Relaxed structures from a DFT study of Ru(C2H5)(CO) adsorbed on Ru(10-11)

They can include metastable forms and reference structures, such as a clean host or a free molecule. Learned potentials proposed many of the starting structures, and made any amorphous part.

A slab (C3H5ORu57), relaxed in rev-vdW-DF2 with the first 28 atoms held:
66
Lattice="9.7555 0 0 -4.8777 9.4871 0 0 0 25" pbc="T T F"
Ru 3.493 0 6
Ru 8.371 1.355 6
Ru 3.493 2.711 6
Ru -1.385 4.066 6
Ru 3.493 5.421 6
Ru -1.385 6.777 6
Ru 3.493 8.132 6
Ru 0.866 0 6.343
Ru 5.743 1.355 6.343
Ru 0.866 2.711 6.343
Ru 5.744 4.066 6.343
Ru 0.866 5.421 6.343
Ru 5.744 6.777 6.343
Ru 0.866 8.132 6.343
Ru 7.241 0 8.058
Ru 2.363 1.355 8.058
Ru 7.241 2.711 8.058
Ru 2.363 4.066 8.058
Ru -2.515 5.421 8.058
Ru 2.363 6.777 8.058
Ru -2.515 8.132 8.058
Ru 4.614 0 8.401
Ru -0.264 1.355 8.401
Ru 4.614 2.711 8.401
Ru -0.264 4.066 8.401
Ru 4.614 5.421 8.401
Ru -0.264 6.777 8.401
Ru 4.614 8.132 8.401
Ru 1.212 0 10.148
Ru 6.093 1.369 10.149
Ru 1.232 2.716 10.144
Ru 6.107 4.075 10.148
Ru 6.108 6.779 10.147
Ru 1.23 8.14 10.145
Ru 1.249 5.426 10.174
Ru 8.344 0.008 10.493
Ru 3.468 1.355 10.491
Ru 8.351 2.715 10.472
Ru 3.486 4.049 10.467
Ru -1.397 5.427 10.487
Ru 3.487 6.8 10.468
Ru -1.405 8.138 10.471
Ru 5.005 0.008 12.144
Ru 0.13 1.361 12.143
Ru 4.994 2.72 12.148
Ru 5.006 5.421 12.127
Ru 4.993 8.131 12.15
Ru 0.134 4.055 12.184
Ru 0.132 6.798 12.182
Ru 7.209 1.367 12.422
Ru 2.351 2.672 12.431
Ru 2.348 8.183 12.432
Ru -2.551 9.486 12.419
Ru 7.227 3.98 12.502
Ru 2.392 5.428 12.503
Ru -2.531 6.872 12.494
C 0.869 5.441 13.826
Ru -1.336 5.433 13.996
O 0.705 5.436 15.052
H 6.489 5.257 15.771
C -2.197 5.484 15.888
H -2.471 7.647 15.998
H -1.7 4.66 16.429
C -1.945 6.84 16.529
H -0.874 7.089 16.563
H -2.31 6.84 17.572

A slab (C3H5ORu57), relaxed in rev-vdW-DF2 with the first 28 atoms held:
66
Lattice="9.7555 0 0 -4.8777 9.4871 0 0 0 25" pbc="T T F"
Ru 3.493 0 6
Ru 8.371 1.355 6
Ru 3.493 2.711 6
Ru -1.385 4.066 6
Ru 3.493 5.421 6
Ru -1.385 6.777 6
Ru 3.493 8.132 6
Ru 0.866 0 6.343
Ru 5.743 1.355 6.343
Ru 0.866 2.711 6.343
Ru 5.744 4.066 6.343
Ru 0.866 5.421 6.343
Ru 5.744 6.777 6.343
Ru 0.866 8.132 6.343
Ru 7.241 0 8.058
Ru 2.363 1.355 8.058
Ru 7.241 2.711 8.058
Ru 2.363 4.066 8.058
Ru -2.515 5.421 8.058
Ru 2.363 6.777 8.058
Ru -2.515 8.132 8.058
Ru 4.614 0 8.401
Ru -0.264 1.355 8.401
Ru 4.614 2.711 8.401
Ru -0.264 4.066 8.401
Ru 4.614 5.421 8.401
Ru -0.264 6.777 8.401
Ru 4.614 8.132 8.401
Ru 1.215 0.009 10.139
Ru 6.102 1.365 10.133
Ru 6.109 6.786 10.132
Ru 1.212 8.133 10.147
Ru 1.226 2.717 10.153
Ru 6.096 4.067 10.159
Ru 1.239 5.421 10.151
Ru 8.343 0 10.476
Ru 3.482 1.362 10.498
Ru 8.344 2.72 10.487
Ru 3.474 4.056 10.508
Ru -1.403 5.425 10.489
Ru 3.477 6.766 10.486
Ru -1.404 8.135 10.486
Ru 5.012 0.006 12.145
Ru 0.107 1.341 12.129
Ru 0.163 4.08 12.133
Ru 0.139 6.779 12.143
Ru 5.002 8.145 12.132
Ru 4.974 2.714 12.209
Ru 5.05 5.459 12.213
Ru 7.208 1.341 12.41
Ru -2.502 6.846 12.421
Ru 2.338 8.144 12.415
Ru -2.549 9.477 12.409
Ru 2.32 2.621 12.527
Ru 7.326 4.053 12.478
Ru 2.373 5.501 12.48
C 5.674 4.514 13.978
Ru 3.751 4.06 14.077
H 1.669 2.107 14.521
O 6.745 4.42 14.599
C 2.219 2.97 14.986
H 1.471 3.657 15.407
H 3.607 1.479 15.792
H 4.307 3.104 15.754
C 3.318 2.53 15.925
H 3.102 2.753 16.979

A slab (C3H5ORu57), relaxed in rev-vdW-DF2 with the first 28 atoms held:
66
Lattice="9.7555 0 0 -4.8777 9.4871 0 0 0 25" pbc="T T F"
Ru 3.493 0 6
Ru 8.371 1.355 6
Ru 3.493 2.711 6
Ru -1.385 4.066 6
Ru 3.493 5.421 6
Ru -1.385 6.777 6
Ru 3.493 8.132 6
Ru 0.866 0 6.343
Ru 5.743 1.355 6.343
Ru 0.866 2.711 6.343
Ru 5.744 4.066 6.343
Ru 0.866 5.421 6.343
Ru 5.744 6.777 6.343
Ru 0.866 8.132 6.343
Ru 7.241 0 8.058
Ru 2.363 1.355 8.058
Ru 7.241 2.711 8.058
Ru 2.363 4.066 8.058
Ru -2.515 5.421 8.058
Ru 2.363 6.777 8.058
Ru -2.515 8.132 8.058
Ru 4.614 0 8.401
Ru -0.264 1.355 8.401
Ru 4.614 2.711 8.401
Ru -0.264 4.066 8.401
Ru 4.614 5.421 8.401
Ru -0.264 6.777 8.401
Ru 4.614 8.132 8.401
Ru 1.208 0.002 10.144
Ru 6.088 1.367 10.145
Ru 1.226 2.722 10.147
Ru 6.107 4.073 10.146
Ru 6.109 6.782 10.144
Ru 1.224 8.134 10.146
Ru 1.241 5.427 10.162
Ru 8.347 0.004 10.485
Ru 3.471 1.36 10.483
Ru 8.35 2.714 10.475
Ru 3.478 4.07 10.493
Ru -1.385 5.427 10.487
Ru 3.48 6.783 10.494
Ru -1.408 8.136 10.476
Ru 5.004 0.002 12.142
Ru 0.126 1.363 12.14
Ru 4.998 2.717 12.149
Ru 5.057 5.424 12.146
Ru 4.999 8.134 12.15
Ru 0.138 4.065 12.191
Ru 0.139 6.792 12.189
Ru 2.329 0.006 12.411
Ru 7.206 1.36 12.416
Ru 2.36 2.676 12.428
Ru 2.357 8.177 12.426
Ru 7.227 3.959 12.488
Ru 2.47 5.429 12.485
Ru -2.529 6.889 12.484
C 0.585 5.417 13.793
Ru -1.388 5.422 14.073
O 1.585 5.428 14.548
H 6.199 5.542 15.701
C -2.47 5.439 15.814
H -2.239 4.446 16.245
H -2.213 7.564 16.256
H -0.713 6.62 16.438
C -1.812 6.591 16.568
H -1.973 6.484 17.656

A slab (C3H5ORu57), relaxed in rev-vdW-DF2 with the first 28 atoms held:
66
Lattice="9.7555 0 0 -4.8777 9.4871 0 0 0 25" pbc="T T F"
Ru 3.493 0 6
Ru 8.371 1.355 6
Ru 3.493 2.711 6
Ru -1.385 4.066 6
Ru 3.493 5.421 6
Ru -1.385 6.777 6
Ru 3.493 8.132 6
Ru 0.866 0 6.343
Ru 5.743 1.355 6.343
Ru 0.866 2.711 6.343
Ru 5.744 4.066 6.343
Ru 0.866 5.421 6.343
Ru 5.744 6.777 6.343
Ru 0.866 8.132 6.343
Ru 7.241 0 8.058
Ru 2.363 1.355 8.058
Ru 7.241 2.711 8.058
Ru 2.363 4.066 8.058
Ru -2.515 5.421 8.058
Ru 2.363 6.777 8.058
Ru -2.515 8.132 8.058
Ru 4.614 0 8.401
Ru -0.264 1.355 8.401
Ru 4.614 2.711 8.401
Ru -0.264 4.066 8.401
Ru 4.614 5.421 8.401
Ru -0.264 6.777 8.401
Ru 4.614 8.132 8.401
Ru 1.221 0.014 10.145
Ru 6.112 1.361 10.143
Ru 6.113 4.073 10.142
Ru 1.222 5.422 10.143
Ru 6.088 6.781 10.147
Ru 1.212 8.14 10.147
Ru 1.231 2.716 10.163
Ru 8.355 0.008 10.48
Ru 3.477 1.366 10.492
Ru -1.388 2.715 10.498
Ru 3.478 4.068 10.493
Ru -1.405 5.422 10.478
Ru 3.469 6.778 10.483
Ru -1.408 8.141 10.482
Ru 5 0.005 12.147
Ru 5.066 2.712 12.141
Ru 5.008 5.421 12.148
Ru 0.12 6.778 12.141
Ru 5 8.14 12.142
Ru 0.121 1.36 12.224
Ru 0.134 4.081 12.221
Ru 2.357 5.475 12.422
Ru -2.548 6.801 12.416
Ru 2.331 8.12 12.419
Ru -2.526 9.452 12.42
Ru 7.218 1.239 12.465
Ru 2.472 2.714 12.48
Ru 7.227 4.183 12.47
C 0.733 2.769 13.872
Ru -1.231 2.731 14.066
O 1.778 2.75 14.559
H 6.844 2.607 14.913
C 7.252 2.716 16.035
C -1.024 2.862 16.115
H 6.678 3.595 16.356
H -0.631 3.835 16.427
H 6.853 1.788 16.463
H -0.459 2.022 16.533

A slab (C3H5ORu57), relaxed in rev-vdW-DF2 with the first 28 atoms held:
66
Lattice="9.7555 0 0 -4.8777 9.4871 0 0 0 25" pbc="T T F"
Ru 3.493 0 6
Ru 8.371 1.355 6
Ru 3.493 2.711 6
Ru -1.385 4.066 6
Ru 3.493 5.421 6
Ru -1.385 6.777 6
Ru 3.493 8.132 6
Ru 0.866 0 6.343
Ru 5.743 1.355 6.343
Ru 0.866 2.711 6.343
Ru 5.744 4.066 6.343
Ru 0.866 5.421 6.343
Ru 5.744 6.777 6.343
Ru 0.866 8.132 6.343
Ru 7.241 0 8.058
Ru 2.363 1.355 8.058
Ru 7.241 2.711 8.058
Ru 2.363 4.066 8.058
Ru -2.515 5.421 8.058
Ru 2.363 6.777 8.058
Ru -2.515 8.132 8.058
Ru 4.614 0 8.401
Ru -0.264 1.355 8.401
Ru 4.614 2.711 8.401
Ru -0.264 4.066 8.401
Ru 4.614 5.421 8.401
Ru -0.264 6.777 8.401
Ru 4.614 8.132 8.401
Ru 1.227 0.012 10.146
Ru 6.108 1.362 10.145
Ru 6.108 4.072 10.144
Ru 1.224 5.423 10.146
Ru 6.086 6.779 10.144
Ru 1.211 8.143 10.146
Ru 1.239 2.716 10.163
Ru 8.35 0.004 10.476
Ru 3.478 1.361 10.492
Ru -1.386 2.716 10.488
Ru 3.48 4.071 10.494
Ru -1.408 5.426 10.476
Ru 3.469 6.781 10.483
Ru -1.407 8.136 10.482
Ru 4.999 0.004 12.147
Ru 5.057 2.714 12.148
Ru 4.998 5.426 12.147
Ru 0.126 6.779 12.141
Ru 5.003 8.14 12.139
Ru 0.137 1.354 12.193
Ru 0.137 4.079 12.194
Ru 2.356 5.466 12.426
Ru -2.549 6.784 12.411
Ru 2.329 8.135 12.416
Ru -2.518 9.454 12.426
Ru 7.227 1.251 12.488
Ru 2.467 2.717 12.483
Ru 7.227 4.181 12.486
C 0.59 2.711 13.803
Ru -1.388 2.713 14.069
O 1.599 2.714 14.545
H 5.294 1.847 15.362
H 5.313 3.625 15.368
C 7.244 2.714 15.778
C 5.728 2.73 15.855
H 7.678 1.808 16.255
H 7.697 3.61 16.259
H 5.385 2.73 16.905
